Relaxed structures from a DFT study of these cases:
- the reaction O-H* + MoCl5 → O-MoCl4* + HCl at a full inhibitor layer of (dimethylamino)trimethylsilane (bound by SiMe3(NMe2) + H* → SiC3H9* + C2H7N; 2.8 per nm²), less one molecule per cell, on amorphous SiO2 with 4.1 OH per nm²
- MoCl5 adsorbed on a full inhibitor layer of (dimethylamino)trimethylsilane (bound by SiMe3(NMe2) + H* → SiC3H9* + C2H7N; 2.8 per nm²), less one molecule per cell, on amorphous SiO2 with 4.1 OH per nm²
- the reaction O-[C3H9Si]* + MoCl5 → O-MoCl4* + [C3H9Si]Cl at a full inhibitor layer of (dimethylamino)trimethylsilane (bound by SiMe3(NMe2) + H* → SiC3H9* + C2H7N; 2.8 per nm²), less one molecule per cell, on amorphous SiO2 with 4.1 OH per nm²
- MoCl5 adsorbed on a full inhibitor layer of (dimethylamino)trimethylsilane (bound by SiMe3(NMe2) + H* → SiC3H9* + C2H7N; 2.8 per nm²) on amorphous SiO2 with 4.1 OH per nm²
- the reaction O-H* + MoCl5 → O-MoCl4* + HCl at a full inhibitor layer of (dimethylamino)trimethylsilane (bound by SiMe3(NMe2) + H* → SiC3H9* + C2H7N; 2.8 per nm²) on amorphous SiO2 with 4.1 OH per nm²
- the reaction O-[C3H9Si]* + MoCl5 → O-MoCl4* + [C3H9Si]Cl at a full inhibitor layer of (dimethylamino)trimethylsilane (bound by SiMe3(NMe2) + H* → SiC3H9* + C2H7N; 2.8 per nm²) on amorphous SiO2 with 4.1 OH per nm²

They can include metastable forms and reference structures, such as a clean host or a free molecule. Learned potentials proposed many of the starting structures, and made any amorphous part.

A slab (C9Cl5H36MoO60Si32, net moment 1 μB), relaxed in r2SCAN+rVV10 with the first 34 atoms held:
143
Lattice="12.0481 0 0 -0.1842 12.0409 0 0 0 30" pbc="T T F"
H 6.495 8.504 6
H 1.397 2.37 6.221
H 5.891 4.253 6.189
H 11.44 11.547 6.235
O 0.269 11.591 6.618
O 0.771 2.226 6.933
O 8.161 3.645 7.092
H 10.633 4.226 7.212
Si 6.606 3.958 7.436
Si 6.571 8.685 7.449
Si 0.771 0.764 7.654
O 7.192 10.182 7.744
H 2.94 4.14 7.884
Si 9.444 3.98 8.027
O 5.941 2.668 8.148
O 7.549 7.546 8.092
O 5.076 8.57 8.086
O 2.237 0.405 8.21
O 6.488 5.182 8.481
O 9.145 0.083 8.704
O 11.695 0.874 8.784
O 9.067 5.368 8.81
O 3.884 10.753 8.875
O 9.703 2.679 8.951
Si 7.654 6.183 8.968
Si 7.948 10.878 9.001
Si 3.326 0.06 9.346
Si 10.2 1.178 9.301
Si 4.285 9.267 9.312
O 8.806 9.659 9.647
O 2.968 8.441 9.835
O 6.863 11.426 10.101
O 5.329 9.28 10.562
O 2.308 11.819 10.685
Si 3.029 4.306 9.325
O 3.065 5.899 9.47
O 4.478 1.157 9.664
Si 5.367 2.51 9.663
O 4.381 3.733 9.997
O 1.797 3.62 10.125
O 7.288 6.46 10.51
Si 2.86 7.026 10.578
O 6.552 2.636 10.782
O 10.324 1.077 10.903
O 1.398 6.78 11.241
Si 9.197 9.465 11.213
O 11.722 3.27 11.504
O 10.673 10.003 11.495
Si 1.29 3.328 11.635
O 4.116 7.06 11.615
O 9.012 7.948 11.708
Si 7.102 11.46 11.732
O 9.064 3.155 11.844
Si 10.486 2.326 11.918
Si 7.665 7.078 11.947
Si 4.974 8.419 11.935
Si 7.6 2.427 11.996
Si 1.946 0.304 12.102
O 7.924 0.857 12.059
O 8.183 10.343 12.099
O 1.941 1.936 12.179
O 0.257 11.842 12.286
O 6.413 7.959 12.516
O 1.682 4.581 12.616
Si 1.151 6.127 12.71
Si 11.391 10.625 12.801
O 5.93 11.255 12.834
O 4.011 9.306 12.882
O 8.007 5.913 12.992
O 2.639 11.618 13.24
O 11.691 6.137 13.307
O 10.793 1.845 13.415
O 0.226 9.386 13.351
O 7.089 2.816 13.489
H 9.358 3.841 13.701
O 1.926 7.186 13.682
Si 3.308 10.317 13.938
O 10.367 11.288 13.883
H 4.561 3.634 14.112
Si 1.129 8.468 14.336
H 3.875 5.234 14.418
Si 10.343 0.746 14.527
Si 8.57 5.72 14.496
Si 5.89 11.308 14.492
O 9.326 4.269 14.567
O 8.795 1.133 14.829
Si 7.39 1.918 14.827
O 6.246 0.807 14.931
H 1.406 3.404 14.905
C 4.415 4.399 14.878
Si 11.295 6.477 14.882
O 9.716 6.816 14.875
H 5.492 7.564 14.897
O 2.267 9.476 14.86
O 4.389 10.923 14.936
H 2.285 1.877 15.068
H 5.388 4.775 15.191
O 6.85 10.286 15.27
O 0.099 7.781 15.383
O 7.313 5.867 15.466
C 1.954 2.767 15.604
O 11.237 0.914 15.834
H 11.175 4.468 15.775
H 4.175 8.342 15.808
O 11.71 5.265 15.869
C 5.195 7.96 15.866
H 1.663 11.721 15.864
O 7.224 2.913 16.131
Si 3.378 3.749 16.26
H 1.262 2.47 16.389
H 7.369 5.839 16.429
H 10.924 9.837 16.424
Si 6.351 9.264 16.534
H 5.18 7.115 16.558
H 8.623 8.226 16.557
C 1.396 11.753 16.92
H 2.065 5.642 17.003
H 9.592 10.749 17.129
Si 11.813 0.062 17.157
C 10.656 10.527 17.227
Cl 4.541 2.268 17.345
C 7.876 8.526 17.292
H 1.654 10.781 17.349
H 2.214 0.462 17.395
C 2.81 5.007 17.491
H 4.559 10.733 17.457
H 3.618 5.632 17.866
H 7.596 7.648 17.881
C 5.413 10.185 17.856
Cl 7.978 0.756 17.955
Mo 7.169 2.951 17.968
H 8.342 9.232 17.979
Cl 6.311 5.12 18.226
H 10.803 10.002 18.174
H 2.322 4.524 18.34
Cl 9.239 3.763 18.352
H 6.034 10.876 18.424
H -0.003 2.089 18.554
H 5.024 9.438 18.557
C 11.597 1.1 18.679
H 10.55 1.237 18.949
H 0.058 0.614 19.516
Cl 6.372 2.481 20.048

A slab (C6Cl4H27MoO60Si31, net moment 1 μB), relaxed in r2SCAN+rVV10 with the first 34 atoms held:
129
Lattice="12.0481 0 0 -0.1842 12.0409 0 0 0 30" pbc="T T F"
H 6.495 8.504 6
H 1.397 2.37 6.221
H 5.891 4.253 6.189
H 11.44 11.547 6.235
O 0.269 11.591 6.618
O 0.771 2.226 6.933
O 8.161 3.645 7.092
H 10.633 4.226 7.212
Si 6.606 3.958 7.436
Si 6.571 8.685 7.449
Si 0.771 0.764 7.654
O 7.192 10.182 7.744
H 2.94 4.14 7.884
Si 9.444 3.98 8.027
O 5.941 2.668 8.148
O 7.549 7.546 8.092
O 5.076 8.57 8.086
O 2.237 0.405 8.21
O 6.488 5.182 8.481
O 9.145 0.083 8.704
O 11.695 0.874 8.784
O 9.067 5.368 8.81
O 3.884 10.753 8.875
O 9.703 2.679 8.951
Si 7.654 6.183 8.968
Si 7.948 10.878 9.001
Si 3.326 0.06 9.346
Si 10.2 1.178 9.301
Si 4.285 9.267 9.312
O 8.806 9.659 9.647
O 2.968 8.441 9.835
O 6.863 11.426 10.101
O 5.329 9.28 10.562
O 2.308 11.819 10.685
Si 3.018 4.304 9.328
O 3.031 5.898 9.464
O 4.474 1.163 9.664
Si 5.36 2.516 9.659
O 4.382 3.745 9.991
O 1.806 3.604 10.145
O 7.293 6.471 10.507
Si 2.853 7.024 10.579
O 6.551 2.643 10.771
O 10.328 1.081 10.905
Si 9.197 9.48 11.218
O 1.405 6.78 11.269
O 11.743 3.256 11.536
O 10.676 10.021 11.499
O 4.129 7.042 11.592
Si 1.314 3.317 11.664
O 9.012 7.964 11.722
Si 7.1 11.479 11.718
O 9.062 3.173 11.821
Si 10.479 2.337 11.914
Si 7.669 7.083 11.945
Si 4.978 8.402 11.927
Si 7.599 2.447 11.981
Si 1.996 0.289 12.131
O 7.921 0.875 12.068
O 8.174 10.36 12.095
O 1.973 1.924 12.202
O 0.304 11.835 12.348
O 6.416 7.957 12.521
O 1.698 4.577 12.636
Si 1.164 6.123 12.741
Si 11.395 10.63 12.812
O 5.874 11.299 12.762
O 4.005 9.264 12.886
O 8.007 5.897 12.971
O 11.7 6.117 13.337
O 2.723 11.607 13.259
O 10.728 1.863 13.426
O 0.208 9.388 13.383
O 7.079 2.848 13.473
O 1.921 7.202 13.704
H 9.366 3.836 13.786
O 10.333 11.3 13.854
Si 3.352 10.281 13.966
Si 1.123 8.475 14.366
Si 5.918 11.348 14.413
Si 10.28 0.739 14.51
Si 8.514 5.732 14.495
O 9.217 4.255 14.643
O 8.728 1.115 14.839
Si 7.339 1.919 14.788
O 6.142 0.861 14.875
Si 11.275 6.477 14.899
O 9.687 6.801 14.861
O 2.269 9.488 14.886
H 2.039 1.686 14.995
O 7.144 10.525 15.013
O 4.513 10.774 14.957
H 0.975 3.096 15.132
O 7.227 5.939 15.438
O 0.081 7.779 15.398
H 9.586 9.012 15.603
C 1.506 2.329 15.7
H 11.032 4.516 15.831
O 11.107 0.865 15.856
O 11.635 5.266 15.906
O 7.194 2.853 16.152
H 2.26 2.839 16.304
H 6.25 8.001 16.262
H 7.4 6.077 16.378
C 9.357 9.556 16.517
Si 7.576 10.066 16.567
H 10.014 10.427 16.565
H 1.335 11.211 16.603
Si 0.356 1.349 16.782
C 6.405 8.712 17.075
H 5.43 9.132 17.333
H 8.272 0.283 17.437
H 9.605 8.906 17.36
C 0.989 11.849 17.42
Cl 4.728 2.081 17.703
C 7.387 11.528 17.703
H 6.374 11.936 17.7
H 11.27 3.299 17.844
Mo 6.616 3.41 17.76
H 6.772 8.165 17.947
H 2.046 0.057 18.03
Cl 5.268 5.2 17.965
H 0.306 11.261 18.038
Cl 8.458 4.836 18.106
C 11.719 2.363 18.18
H 10.955 1.805 18.727
H 7.614 11.232 18.731
H 0.463 2.622 18.887
Cl 7.232 2.37 19.654
